Relaxed surfaces of SiLi2As3Cs3 (C2/m)

Miller indices refer to the conventional cell with roughly a = 6.3 Å, b = 19.0 Å, c = 8.3 Å, beta = 90.5°. A slab's termination, or an adsorbate's site, needn't be the most stable one. Unless it was free, the lattice is the bulk crystal's, which may come from another functional.

A (001) slab (12 As, 12 Cs, 8 Li and 4 Si atoms), relaxed in r2SCAN+rVV10:
36
Lattice="6.4661 0 0 -3.2331 9.6141 0 0 0 30.4477" pbc="T T F"
Cs 1.794 0 8.1
Cs 4.72 3.256 8.308
Cs 1.487 6.359 8.308
As 1.466 3.045 9.818
As -1.767 6.569 9.818
As 5.188 0 9.875
Li 3.251 1.536 11.108
Si 0.02 1.684 11.106
Li 3.243 4.751 11.116
Li 0.01 4.863 11.116
Si 3.253 7.93 11.106
Li 0.018 8.078 11.108
As 1.336 0 12.331
As 5.027 3.043 12.404
As 1.794 6.571 12.404
Cs 1.749 3.235 13.91
Cs -1.484 6.379 13.91
Cs 4.788 0 14.064
Cs 1.749 0 16.383
Cs 4.787 3.235 16.538
Cs 1.554 6.379 16.538
As 1.51 3.043 18.044
As -1.723 6.571 18.044
As 5.2 0 18.117
Li 3.286 1.536 19.34
Si 0.051 1.684 19.342
Li 3.294 4.751 19.332
Li 0.061 4.863 19.332
Si 3.284 7.93 19.342
Li 0.053 8.078 19.34
As 1.349 0 20.573
As 5.071 3.045 20.629
As 1.838 6.569 20.629
Cs 1.817 3.256 22.14
Cs -1.417 6.359 22.14
Cs 4.743 0 22.348

A (010) slab (12 As, 12 Cs, 8 Li and 4 Si atoms), relaxed in r2SCAN+rVV10:
36
Lattice="6.4661 0 0 0.0706 8.2271 0 0 0 35.7425" pbc="T T F"
Li 0 0 8.656
Cs 1.815 2.774 9.716
Cs 4.722 5.453 9.716
As 5.036 1.332 10.057
As 1.501 6.895 10.057
Si 0 0 11.418
Li 3.233 0 11.502
As 1.335 1.216 13.082
Cs 4.793 2.965 13.079
Cs 1.744 5.262 13.079
As 5.202 7.012 13.082
Li 3.233 0 14.616
Si 0 0 14.767
As 5.02 1.306 16.122
As 1.517 6.921 16.122
Cs 1.741 2.809 16.303
Cs 4.796 5.418 16.303
Li 3.233 0 17.81
Li 0 0 17.932
Cs 4.974 2.809 19.439
Cs 1.563 5.418 19.439
As 1.787 1.306 19.621
As 4.75 6.921 19.621
Si 3.233 0 20.975
Li 0 0 21.126
As 4.568 1.216 22.661
Cs 1.559 2.965 22.663
Cs 4.977 5.262 22.663
As 1.969 7.012 22.661
Li 0 0 24.24
Si 3.233 0 24.324
As 1.803 1.332 25.685
As 4.734 6.895 25.685
Cs 5.048 2.774 26.026
Cs 1.489 5.453 26.026
Li 3.233 0 27.086

A (001) slab (18 As, 18 Cs, 12 Li and 6 Si atoms), relaxed in r2SCAN+rVV10 with the first 18 atoms held:
54
Lattice="6.4661 0 0 -3.2331 9.6141 0 0 0 38.6748" pbc="T T F"
Cs 1.763 0 16.417
Cs 4.813 3.228 16.531
Cs 1.58 6.386 16.531
As 1.528 3.064 18.024
As -1.705 6.551 18.024
As 5.202 0 18.111
Li 3.304 1.555 19.337
Si 0.071 1.696 19.337
Li 3.304 4.74 19.337
Li 0.071 4.874 19.337
Si 3.304 7.918 19.337
Li 0.071 8.059 19.337
As 1.405 0 20.564
As 5.079 3.064 20.651
As 1.846 6.551 20.651
Cs 1.794 3.228 22.144
Cs -1.439 6.386 22.144
Cs 4.844 0 22.258
Cs 1.794 0 8.1
Cs 4.723 3.256 8.31
Cs 1.49 6.358 8.31
As 1.466 3.045 9.822
As -1.767 6.569 9.822
As 5.187 0 9.879
Li 3.25 1.542 11.111
Si 0.019 1.686 11.11
Li 3.245 4.75 11.119
Li 0.012 4.864 11.119
Si 3.252 7.928 11.11
Li 0.016 8.072 11.111
As 1.336 0 12.338
As 5.027 3.046 12.406
As 1.794 6.569 12.406
Cs 1.746 3.232 13.917
Cs -1.487 6.383 13.917
Cs 4.782 0 14.062
Cs 1.826 0 24.613
Cs 4.862 3.232 24.758
Cs 1.629 6.383 24.758
As 5.271 0 26.337
As 1.581 3.046 26.269
As -1.653 6.569 26.269
Li 3.358 1.542 27.564
Si 0.122 1.686 27.565
Li 3.362 4.75 27.556
Li 0.129 4.864 27.556
Si 3.355 7.928 27.565
Li 0.125 8.072 27.564
As 1.42 0 28.796
As 5.141 3.045 28.853
As 1.908 6.569 28.853
Cs 1.885 3.256 30.365
Cs -1.348 6.358 30.365
Cs 4.813 0 30.574
